Relaxed surfaces of Ca4Os6O19 (I23)

Miller indices refer to the conventional cell with roughly a = 9.1 Å. A slab's termination, or an adsorbate's site, needn't be the most stable one. Unless it was free, the lattice is the bulk crystal's, which may come from another functional.

A (110) slab (16 Ca, 76 O and 24 Os atoms), relaxed in RPBE:
116
Lattice="9.1917 0 0 0 12.9991 0 0 0 28.0191" pbc="T T F"
O 3.701 2.42 6.967
O 1.372 8.879 7.051
O 4.102 8.108 7.481
O 6.462 2.098 7.797
O 7.366 8.88 8.01
Os 5.503 9.284 7.978
Os 2.902 9.561 7.981
Os 4.804 2.312 8.283
Os 0.031 8.976 8.434
O 4.518 0.473 8.517
O 4.827 4.116 8.613
O 0.052 7.029 8.569
O 0.096 10.828 8.559
O 0.6 1.446 8.684
Ca 8.27 0.028 8.805
O 1.377 4.735 8.833
O 5.757 10.943 8.783
O 3.078 11.099 8.911
O 7.906 4.602 8.994
Ca 3.295 6.044 9.01
Os 0.032 5.587 9.724
Os 4.53 12.06 9.852
O 4.524 2.34 10.222
O 9.181 8.888 10.35
Ca 1.21 1.829 10.668
Ca 6.099 4.704 10.703
O 4.633 6.447 10.718
O 7.627 6.604 10.724
O 6.077 12.964 10.708
O 1.614 6.537 10.796
O 3.015 12.946 10.792
Ca 1.2 11.151 10.893
O 9.111 12.908 10.911
Ca 5.924 8.263 11.006
O 0.036 4.229 11.16
O 4.591 10.608 11.175
Os 4.551 0.869 11.634
Os 0.017 7.388 11.648
Ca 3.266 6.492 12.538
O 5.902 1.882 12.579
O 3.247 1.95 12.561
O 7.812 8.418 12.597
Ca 7.819 12.99 12.64
O 1.37 8.356 12.673
O 9.173 2.17 12.893
O 4.579 4.406 12.898
O 4.554 8.612 12.928
O 7.228 4.188 12.966
O 9.17 10.848 12.974
Os 9.177 4.159 13.1
O 1.926 4.287 13.083
O 9.115 6.106 13.077
Os 4.567 10.627 13.132
O 2.621 10.682 13.071
O 6.516 10.728 13.106
O 4.53 12.581 13.12
Os 3.322 3.274 13.974
Os 5.835 3.272 13.96
Os 7.918 9.725 14.045
Os 1.239 9.728 14.059
O 9.126 0.418 14.899
O 1.92 2.271 14.913
O 7.217 2.317 14.948
Os 9.163 2.372 14.887
O 4.519 6.893 14.942
O 6.522 8.712 14.936
Os 4.581 8.84 14.919
O 4.575 2.151 15.045
O 9.149 4.387 15.091
O 9.175 8.593 15.121
O 2.632 8.811 15.053
O 4.577 10.829 15.126
O 5.966 4.643 15.346
Ca 3.223 0.009 15.379
O 3.216 4.581 15.422
O 1.306 11.117 15.44
Ca 7.862 6.507 15.481
O 7.843 11.049 15.458
Os 4.613 5.611 16.371
Os 9.146 12.13 16.385
O 9.187 2.391 16.844
O 4.632 8.77 16.859
Ca 1.328 4.736 17.013
O 4.516 0.091 17.108
Ca 5.796 1.848 17.126
O 7.61 0.053 17.227
O 6.21 6.462 17.223
O 1.481 0.035 17.311
O 3.031 6.396 17.295
O 0.038 6.552 17.301
Ca 1.503 8.295 17.316
Ca 5.806 11.17 17.351
O 4.585 4.111 17.669
O 9.119 10.659 17.797
Os 9.126 0.939 18.167
Os 4.628 7.413 18.295
Ca 7.891 6.955 19.009
O 3.31 8.397 19.025
O 7.674 1.9 19.108
O 1.161 2.056 19.236
O 5.973 8.264 19.186
Ca 3.674 12.971 19.214
O 5.196 11.553 19.335
O 4.648 5.97 19.45
O 0.231 8.883 19.406
O 4.692 2.171 19.46
O 9.113 12.526 19.502
Os 4.627 4.023 19.585
Os 0.209 10.687 19.736
Os 7.498 3.438 20.038
Os 0.907 3.715 20.041
O 2.77 4.119 20.009
O 1.866 10.901 20.222
O 8.698 4.891 20.538
O 5.968 4.12 20.968
O 8.297 10.579 21.052

A (110) slab with Cl added as an adsorbate (16 Ca, 1 Cl, 76 O and 24 Os atoms), relaxed in RPBE with the first 82 atoms held:
117
Lattice="9.1917 0 0 0 12.9991 0 0 0 28.0191" pbc="T T F"
O 3.701 2.42 5.717
O 1.372 8.879 5.801
O 4.102 8.108 6.231
O 6.462 2.098 6.547
Os 5.503 9.284 6.728
Os 2.902 9.561 6.731
O 7.366 8.88 6.76
Os 4.804 2.312 7.033
Os 0.031 8.976 7.184
O 4.518 0.473 7.267
O 0.052 7.029 7.319
O 0.096 10.828 7.309
O 0.6 1.446 7.434
O 4.827 4.116 7.363
O 5.757 10.943 7.533
Ca 8.27 0.028 7.555
O 1.377 4.735 7.583
O 7.906 4.602 7.744
O 3.078 11.099 7.661
Ca 3.295 6.044 7.76
Os 0.032 5.587 8.474
Os 4.53 12.06 8.602
O 4.524 2.34 8.972
O 9.181 8.888 9.1
Ca 1.21 1.829 9.418
Ca 6.099 4.704 9.453
O 4.633 6.447 9.468
O 1.614 6.537 9.546
O 7.627 6.604 9.474
O 3.015 12.946 9.542
O 6.077 12.964 9.458
Ca 1.2 11.151 9.643
O 9.111 12.908 9.661
Ca 5.924 8.263 9.756
O 0.036 4.229 9.91
O 4.591 10.608 9.925
Os 4.551 0.869 10.384
Os 0.017 7.388 10.398
O 5.902 1.882 11.329
O 3.247 1.95 11.311
Ca 3.266 6.492 11.288
O 7.812 8.418 11.347
O 1.37 8.356 11.423
Ca 7.819 12.99 11.39
O 9.173 2.17 11.643
O 4.579 4.406 11.648
O 7.228 4.188 11.716
O 4.554 8.612 11.678
O 9.17 10.848 11.724
O 1.926 4.287 11.833
O 9.115 6.106 11.827
O 2.621 10.682 11.821
Os 9.177 4.159 11.85
Os 4.567 10.627 11.882
O 6.516 10.728 11.856
O 4.53 12.581 11.87
Os 3.322 3.274 12.724
Os 5.835 3.272 12.71
Os 1.239 9.728 12.809
Os 7.918 9.725 12.795
O 9.126 0.418 13.649
Os 9.163 2.372 13.637
O 1.92 2.271 13.663
O 7.217 2.317 13.698
O 4.519 6.893 13.692
O 6.522 8.712 13.686
Os 4.581 8.84 13.669
O 4.575 2.151 13.795
O 9.149 4.387 13.841
O 2.632 8.811 13.803
O 9.175 8.593 13.871
O 4.577 10.829 13.876
Ca 3.223 0.009 14.129
O 5.966 4.643 14.096
O 3.216 4.581 14.172
Ca 7.862 6.507 14.231
O 7.843 11.049 14.208
O 1.306 11.117 14.19
Os 4.613 5.611 15.121
Os 9.146 12.13 15.135
O 9.187 2.391 15.594
O 4.632 8.77 15.609
Ca 6.027 11.026 15.701
Ca 1.296 4.688 15.775
Ca 5.739 1.74 15.86
O 6.191 6.592 15.936
O 7.538 12.982 15.874
O 0.025 6.517 16.045
O 1.399 0.078 16.115
O 3.069 6.303 16.145
Ca 1.403 8.288 16.074
O 4.559 12.797 16.081
O 4.83 4.127 16.472
O 9.053 10.652 16.521
Os 8.909 0.932 16.91
Os 4.539 7.464 17.007
O 7.216 1.61 17.765
Ca 7.845 7.005 17.763
O 3.21 8.311 17.838
O 5.597 10.129 17.772
O 5.824 8.698 17.957
O 0.189 8.877 18.125
Ca 3.972 11.904 18.083
O 0.567 2.376 18.161
O 8.988 12.537 18.231
O 5.083 6.093 18.28
Os 4.699 4.199 18.418
Os 0.168 10.705 18.444
O 3.145 3.545 18.656
O 1.891 10.94 18.789
O 9.129 5.329 18.981
Os 6.622 2.765 19.174
Os 8.902 3.601 19.206
Cl 4.966 0.931 19.761
O 8.347 10.567 19.829
O 5.654 4.176 20.105
O 7.99 2.899 20.646

A (110) slab with Cl added as an adsorbate (16 Ca, 1 Cl, 76 O and 24 Os atoms), relaxed in RPBE with the first 82 atoms held:
117
Lattice="9.1917 0 0 0 12.9991 0 0 0 28.0191" pbc="T T F"
O 3.701 2.42 5.717
O 1.372 8.879 5.801
O 4.102 8.108 6.231
O 6.462 2.098 6.547
Os 5.503 9.284 6.728
Os 2.902 9.561 6.731
O 7.366 8.88 6.76
Os 4.804 2.312 7.033
Os 0.031 8.976 7.184
O 4.518 0.473 7.267
O 0.052 7.029 7.319
O 0.096 10.828 7.309
O 0.6 1.446 7.434
O 4.827 4.116 7.363
O 5.757 10.943 7.533
Ca 8.27 0.028 7.555
O 1.377 4.735 7.583
O 7.906 4.602 7.744
O 3.078 11.099 7.661
Ca 3.295 6.044 7.76
Os 0.032 5.587 8.474
Os 4.53 12.06 8.602
O 4.524 2.34 8.972
O 9.181 8.888 9.1
Ca 1.21 1.829 9.418
Ca 6.099 4.704 9.453
O 4.633 6.447 9.468
O 1.614 6.537 9.546
O 7.627 6.604 9.474
O 3.015 12.946 9.542
O 6.077 12.964 9.458
Ca 1.2 11.151 9.643
O 9.111 12.908 9.661
Ca 5.924 8.263 9.756
O 0.036 4.229 9.91
O 4.591 10.608 9.925
Os 4.551 0.869 10.384
Os 0.017 7.388 10.398
O 5.902 1.882 11.329
O 3.247 1.95 11.311
Ca 3.266 6.492 11.288
O 7.812 8.418 11.347
O 1.37 8.356 11.423
Ca 7.819 12.99 11.39
O 9.173 2.17 11.643
O 4.579 4.406 11.648
O 7.228 4.188 11.716
O 4.554 8.612 11.678
O 9.17 10.848 11.724
O 1.926 4.287 11.833
O 9.115 6.106 11.827
O 2.621 10.682 11.821
Os 9.177 4.159 11.85
Os 4.567 10.627 11.882
O 6.516 10.728 11.856
O 4.53 12.581 11.87
Os 3.322 3.274 12.724
Os 5.835 3.272 12.71
Os 1.239 9.728 12.809
Os 7.918 9.725 12.795
O 9.126 0.418 13.649
Os 9.163 2.372 13.637
O 1.92 2.271 13.663
O 7.217 2.317 13.698
O 4.519 6.893 13.692
O 6.522 8.712 13.686
Os 4.581 8.84 13.669
O 4.575 2.151 13.795
O 9.149 4.387 13.841
O 2.632 8.811 13.803
O 9.175 8.593 13.871
O 4.577 10.829 13.876
Ca 3.223 0.009 14.129
O 5.966 4.643 14.096
O 3.216 4.581 14.172
Ca 7.862 6.507 14.231
O 7.843 11.049 14.208
O 1.306 11.117 14.19
Os 4.613 5.611 15.121
Os 9.146 12.13 15.135
O 9.187 2.391 15.594
O 4.632 8.77 15.609
Ca 5.883 1.862 15.756
Ca 1.337 4.78 15.79
O 7.53 0.02 15.909
O 4.482 0.106 15.925
O 6.245 6.489 15.904
O 0.049 6.585 16.003
O 1.441 0.046 16.125
O 3.058 6.403 16.066
Ca 1.532 8.283 16.064
Ca 5.781 11.224 16.098
O 4.702 4.169 16.407
O 9.047 10.646 16.531
Os 8.995 0.906 16.913
Os 4.7 7.388 16.998
O 7.489 1.999 17.668
Ca 7.937 6.993 17.726
O 6.077 8.295 17.848
Ca 3.309 0.121 17.851
O 3.434 8.262 17.9
O 0.341 8.878 18.122
O 1.114 1.915 18.219
O 4.975 5.883 18.219
O 5.049 11.752 18.196
O 8.955 12.518 18.241
Os 5.005 3.99 18.321
O 1.241 4.939 18.326
O 4.186 2.429 18.39
Os 0.22 10.692 18.44
O 1.909 11.047 18.757
Os 7.346 3.37 18.975
Os 0.568 3.469 19.008
O 8.419 10.51 19.836
Cl 5.119 11.314 19.837
O 5.929 3.971 20.074
O 8.648 3.393 20.503

A (110) slab with Cl added as an adsorbate (16 Ca, 1 Cl, 76 O and 24 Os atoms), relaxed in RPBE with the first 82 atoms held:
117
Lattice="9.1917 0 0 0 12.9991 0 0 0 28.0191" pbc="T T F"
O 3.701 2.42 5.717
O 1.372 8.879 5.801
O 4.102 8.108 6.231
O 6.462 2.098 6.547
Os 5.503 9.284 6.728
Os 2.902 9.561 6.731
O 7.366 8.88 6.76
Os 4.804 2.312 7.033
Os 0.031 8.976 7.184
O 4.518 0.473 7.267
O 0.052 7.029 7.319
O 0.096 10.828 7.309
O 0.6 1.446 7.434
O 4.827 4.116 7.363
O 5.757 10.943 7.533
Ca 8.27 0.028 7.555
O 1.377 4.735 7.583
O 7.906 4.602 7.744
O 3.078 11.099 7.661
Ca 3.295 6.044 7.76
Os 0.032 5.587 8.474
Os 4.53 12.06 8.602
O 4.524 2.34 8.972
O 9.181 8.888 9.1
Ca 1.21 1.829 9.418
Ca 6.099 4.704 9.453
O 4.633 6.447 9.468
O 1.614 6.537 9.546
O 7.627 6.604 9.474
O 3.015 12.946 9.542
O 6.077 12.964 9.458
Ca 1.2 11.151 9.643
O 9.111 12.908 9.661
Ca 5.924 8.263 9.756
O 0.036 4.229 9.91
O 4.591 10.608 9.925
Os 4.551 0.869 10.384
Os 0.017 7.388 10.398
O 5.902 1.882 11.329
O 3.247 1.95 11.311
Ca 3.266 6.492 11.288
O 7.812 8.418 11.347
O 1.37 8.356 11.423
Ca 7.819 12.99 11.39
O 9.173 2.17 11.643
O 4.579 4.406 11.648
O 7.228 4.188 11.716
O 4.554 8.612 11.678
O 9.17 10.848 11.724
O 1.926 4.287 11.833
O 9.115 6.106 11.827
O 2.621 10.682 11.821
Os 9.177 4.159 11.85
Os 4.567 10.627 11.882
O 6.516 10.728 11.856
O 4.53 12.581 11.87
Os 3.322 3.274 12.724
Os 5.835 3.272 12.71
Os 1.239 9.728 12.809
Os 7.918 9.725 12.795
O 9.126 0.418 13.649
Os 9.163 2.372 13.637
O 1.92 2.271 13.663
O 7.217 2.317 13.698
O 4.519 6.893 13.692
O 6.522 8.712 13.686
Os 4.581 8.84 13.669
O 4.575 2.151 13.795
O 9.149 4.387 13.841
O 2.632 8.811 13.803
O 9.175 8.593 13.871
O 4.577 10.829 13.876
Ca 3.223 0.009 14.129
O 5.966 4.643 14.096
O 3.216 4.581 14.172
Ca 7.862 6.507 14.231
O 7.843 11.049 14.208
O 1.306 11.117 14.19
Os 4.613 5.611 15.121
Os 9.146 12.13 15.135
O 9.187 2.391 15.594
O 4.632 8.77 15.609
Ca 1.358 4.775 15.761
O 1.56 0.005 15.935
O 0.022 6.547 16.04
O 6.15 6.534 16.022
O 3.068 6.561 16.018
Ca 1.41 8.35 15.982
Ca 5.689 10.997 16.009
Ca 5.857 1.782 16.064
O 7.618 12.986 16.074
O 4.518 12.948 16.166
O 0.089 10.589 16.544
O 4.693 4.316 16.559
Os 0.022 0.891 16.904
Os 4.719 7.581 17.023
O 3.826 10.296 17.437
Ca 2.972 12.382 17.705
O 1.391 1.935 17.849
Ca 7.876 6.961 17.789
O 6.089 8.485 17.824
O 3.452 8.953 17.796
O 7.901 1.736 18.032
O 0.181 8.792 18.197
O 0.144 12.475 18.215
O 4.417 6.3 18.323
O 5.789 2.832 18.414
Os 0.109 10.6 18.489
Os 4.792 4.477 18.597
O 6.74 5.065 18.646
O 2.995 3.891 18.736
Os 7.678 3.427 18.799
Os 1.193 3.546 18.77
O 7.862 10.615 19.444
O 1.622 10.726 19.373
O 9.107 4.529 19.585
Cl 4.845 4.579 20.929

A (110) slab (16 Ca, 76 O and 24 Os atoms), relaxed in RPBE with the first 82 atoms held:
116
Lattice="9.1917 0 0 0 12.9991 0 0 0 28.0191" pbc="T T F"
O 3.701 2.42 5.717
O 1.372 8.879 5.801
O 4.102 8.108 6.231
O 6.462 2.098 6.547
Os 5.503 9.284 6.728
Os 2.902 9.561 6.731
O 7.366 8.88 6.76
Os 4.804 2.312 7.033
Os 0.031 8.976 7.184
O 4.518 0.473 7.267
O 0.052 7.029 7.319
O 0.096 10.828 7.309
O 0.6 1.446 7.434
O 4.827 4.116 7.363
O 5.757 10.943 7.533
Ca 8.27 0.028 7.555
O 1.377 4.735 7.583
O 7.906 4.602 7.744
O 3.078 11.099 7.661
Ca 3.295 6.044 7.76
Os 0.032 5.587 8.474
Os 4.53 12.06 8.602
O 4.524 2.34 8.972
O 9.181 8.888 9.1
Ca 1.21 1.829 9.418
Ca 6.099 4.704 9.453
O 4.633 6.447 9.468
O 1.614 6.537 9.546
O 7.627 6.604 9.474
O 3.015 12.946 9.542
O 6.077 12.964 9.458
Ca 1.2 11.151 9.643
O 9.111 12.908 9.661
Ca 5.924 8.263 9.756
O 0.036 4.229 9.91
O 4.591 10.608 9.925
Os 4.551 0.869 10.384
Os 0.017 7.388 10.398
O 5.902 1.882 11.329
O 3.247 1.95 11.311
Ca 3.266 6.492 11.288
O 7.812 8.418 11.347
O 1.37 8.356 11.423
Ca 7.819 12.99 11.39
O 9.173 2.17 11.643
O 4.579 4.406 11.648
O 7.228 4.188 11.716
O 4.554 8.612 11.678
O 9.17 10.848 11.724
O 1.926 4.287 11.833
O 9.115 6.106 11.827
O 2.621 10.682 11.821
Os 9.177 4.159 11.85
Os 4.567 10.627 11.882
O 6.516 10.728 11.856
O 4.53 12.581 11.87
Os 3.322 3.274 12.724
Os 5.835 3.272 12.71
Os 1.239 9.728 12.809
Os 7.918 9.725 12.795
O 9.126 0.418 13.649
Os 9.163 2.372 13.637
O 1.92 2.271 13.663
O 7.217 2.317 13.698
O 4.519 6.893 13.692
O 6.522 8.712 13.686
Os 4.581 8.84 13.669
O 4.575 2.151 13.795
O 9.149 4.387 13.841
O 2.632 8.811 13.803
O 9.175 8.593 13.871
O 4.577 10.829 13.876
Ca 3.223 0.009 14.129
O 5.966 4.643 14.096
O 3.216 4.581 14.172
Ca 7.862 6.507 14.231
O 7.843 11.049 14.208
O 1.306 11.117 14.19
Os 4.613 5.611 15.121
Os 9.146 12.13 15.135
O 9.187 2.391 15.594
O 4.632 8.77 15.609
Ca 5.876 1.87 15.761
Ca 1.334 4.789 15.79
O 7.545 0.028 15.913
O 4.471 0.186 15.895
O 6.238 6.494 15.914
O 0.035 6.588 16.008
O 1.433 0.041 16.122
O 3.052 6.404 16.058
Ca 1.489 8.308 16.083
Ca 5.749 11.231 16.172
O 4.705 4.171 16.414
O 9.097 10.649 16.537
Os 9.002 0.906 16.914
Os 4.67 7.406 16.992
O 7.493 2.004 17.679
Ca 7.901 6.967 17.727
O 3.381 8.265 17.878
O 6.024 8.264 17.894
Ca 3.41 12.965 17.912
O 0.239 8.868 18.149
O 4.957 11.589 18.08
O 1.087 1.946 18.223
O 4.936 5.885 18.231
O 8.945 12.52 18.242
Os 4.993 4.004 18.328
O 1.212 4.971 18.334
O 4.156 2.472 18.454
Os 0.136 10.681 18.472
O 1.796 10.975 18.935
Os 7.339 3.374 18.983
Os 0.554 3.49 19.011
O 8.227 10.528 19.786
O 5.932 3.981 20.083
O 8.642 3.402 20.513
